Relaxed crystal structures

CuO (Cccm), relaxed in r2SCAN+U:
{"group": "Cccm", "cell": {"a": 2.947, "b": 5.104, "c": 15.655}, "sites": [["Cu", "4d", 0, 0.5, 0], ["Cu", "8k", 0.25, 0.25, 0.1667], ["O", "4a", 0, 0, 0.25], ["O", "8i", 0, 0, 0.0834]]}

CaCu5O6 (P42/mmc), relaxed in r2SCAN+U:
{"group": "P4_2/mmc", "cell": {"a": 5.738, "c": 15.934}, "sites": [["Ca", "2b", 0.5, 0.5, 0], ["Ca", "2d", 0, 0.5, 0.5], ["Cu", "4l", 0.2498, 0, 0.5], ["Cu", "8o", 0, 0.2514, 0.1683], ["Cu", "8p", 0.5, 0.2503, 0.1695], ["O", "16r", 0.2506, 0.2501, 0.0845], ["O", "8n", 0.2498, 0.2498, 0.25]]}

CaCu3O4 (P4/mmm), relaxed in r2SCAN+U:
{"group": "P4/mmm", "cell": {"a": 5.433, "c": 3.262}, "sites": [["Ca", "1b", 0, 0, 0.5], ["Cu", "1c", 0.5, 0.5, 0], ["Cu", "2f", 0, 0.5, 0], ["O", "4j", 0.2465, 0.2465, 0]]}

CaCu5O6 (P42/mmc), relaxed in r2SCAN+U:
{"group": "P4_2/mmc", "cell": {"a": 5.776, "c": 15.751}, "sites": [["Ca", "2b", 0.5, 0.5, 0], ["Ca", "2d", 0, 0.5, 0.5], ["Cu", "4l", 0.2491, 0, 0.5], ["Cu", "8o", 0, 0.2414, 0.3327], ["Cu", "8p", 0.5, 0.2404, 0.3317], ["O", "16r", 0.2497, 0.251, 0.084], ["O", "8n", 0.2485, 0.2485, 0.25]]}

CaCuO2 (I41/amd), relaxed in r2SCAN+U:
{"group": "I4_1/amd", "origin": 2, "cell": {"a": 5.76, "c": 10.931}, "sites": [["Ca", "8e", 0, 0.25, 0.2364], ["Cu", "8c", 0, 0, 0], ["O", "16g", 0.249, 0.499, 0.875]]}

CuO (I41/acd), relaxed in r2SCAN+U:
{"group": "I4_1/acd", "origin": 2, "cell": {"a": 6.328, "c": 7.767}, "sites": [["Cu", "16c", 0, 0, 0], ["O", "16e", 0.0597, 0, 0.25]]}

CuO (Pbcm), relaxed in r2SCAN+U:
{"group": "Pbcm", "cell": {"a": 3.393, "b": 6.242, "c": 7.648}, "sites": [["Cu", "4a", 0, 0, 0], ["Cu", "4d", 0.4599, 0.2393, 0.25], ["O", "4c", 0.3473, 0.25, 0], ["O", "4d", 0.1568, 0.9724, 0.25]]}

CuO (C2/c), relaxed in r2SCAN+U:
{"group": "C2/c", "cell": {"a": 9.062, "b": 9.058, "c": 7.742, "beta": 91.35}, "sites": [["Cu", "8f", 0.1157, 0.9948, 0.1255], ["Cu", "8f", 0.3754, 0.7609, 0.1245], ["Cu", "8f", 0.3723, 0.2369, 0.1235], ["Cu", "8f", 0.6392, 1.0006, 0.1228], ["O", "8f", 0.903, 0.9525, 0.1222], ["O", "8f", 0.1626, 0.718, 0.1267], ["O", "8f", 0.3321, 0.0237, 0.1262], ["O", "8f", 0.5908, 0.7871, 0.1229]]}

CuO (C2/c), relaxed in r2SCAN+U:
{"group": "C2/c", "cell": {"a": 9.093, "b": 9.065, "c": 9.048, "beta": 121.35}, "sites": [["Cu", "8f", 0.0501, 0.1187, 0.1242], ["Cu", "8f", 0.3168, 0.8866, 0.1244], ["Cu", "8f", 0.3091, 0.3628, 0.1277], ["Cu", "8f", 0.578, 0.1241, 0.127], ["O", "8f", 0.8379, 0.0776, 0.1269], ["O", "8f", 0.1046, 0.8393, 0.1227], ["O", "8f", 0.264, 0.1509, 0.12], ["O", "8f", 0.5317, 0.9098, 0.1247]]}

CaCu2O3 (C2/c), relaxed in r2SCANh:
{"group": "C2/c", "cell": {"a": 12.663, "b": 3.388, "c": 6.672, "beta": 106.71}, "sites": [["Ca", "4a", 0, 0, 0], ["Cu", "8f", 0.172, 0.4636, 0.8373], ["O", "4e", 0, 0.4991, 0.25], ["O", "8f", 0.1766, 0.2159, 0.1008]]}

CaCu2O3 (C2/c), relaxed in r2SCANh:
{"group": "C2/c", "cell": {"a": 9.581, "b": 9.604, "c": 11.969, "beta": 90.97}, "sites": [["Ca", "4e", 0, 0.8716, 0.25], ["Ca", "4e", 0, 0.3671, 0.25], ["Ca", "8f", 0.2517, 0.1193, 0.2498], ["Cu", "8f", 0.2401, 0.8813, 0.078], ["Cu", "8f", 0.4902, 0.6314, 0.0777], ["Cu", "8f", 0.5088, 0.1128, 0.0787], ["Cu", "8f", 0.759, 0.863, 0.0789], ["O", "8f", 0.0529, 0.8075, 0.0737], ["O", "8f", 0.3031, 0.5581, 0.0733], ["O", "8f", 0.1853, 0.1758, 0.0732], ["O", "8f", 0.4354, 0.926, 0.0734], ["O", "8f", 0.2506, 0.8684, 0.2504], ["O", "4e", 0, 0.1177, 0.25], ["O", "4e", 0, 0.6188, 0.25]]}

CaCu2O3 (C2/c), relaxed in r2SCAN+U:
{"group": "C2/c", "cell": {"a": 9.566, "b": 9.591, "c": 12.067, "beta": 90.94}, "sites": [["Ca", "4e", 0, 0.872, 0.25], ["Ca", "4e", 0, 0.3672, 0.25], ["Ca", "8f", 0.2518, 0.1196, 0.2499], ["Cu", "8f", 0.2404, 0.8809, 0.078], ["Cu", "8f", 0.4906, 0.6311, 0.0777], ["Cu", "8f", 0.5083, 0.1131, 0.0788], ["Cu", "8f", 0.7586, 0.8633, 0.079], ["O", "8f", 0.0507, 0.8096, 0.0741], ["O", "8f", 0.301, 0.5603, 0.0737], ["O", "8f", 0.1877, 0.1735, 0.0735], ["O", "8f", 0.4377, 0.9238, 0.0737], ["O", "8f", 0.2505, 0.8687, 0.2504], ["O", "4e", 0, 0.1182, 0.25], ["O", "4e", 0, 0.6189, 0.25]]}

CuO (C2/c), relaxed in r2SCANh:
{"group": "C2/c", "cell": {"a": 9.089, "b": 9.077, "c": 7.674, "beta": 91.47}, "sites": [["Cu", "8f", 0.1144, 0.9933, 0.1274], ["Cu", "8f", 0.3768, 0.7626, 0.1264], ["Cu", "8f", 0.3714, 0.2353, 0.1251], ["Cu", "8f", 0.6412, 0.0023, 0.1242], ["O", "8f", 0.9039, 0.9493, 0.1208], ["O", "8f", 0.1654, 0.7179, 0.1263], ["O", "8f", 0.3288, 0.0237, 0.1256], ["O", "8f", 0.5898, 0.7907, 0.1216]]}
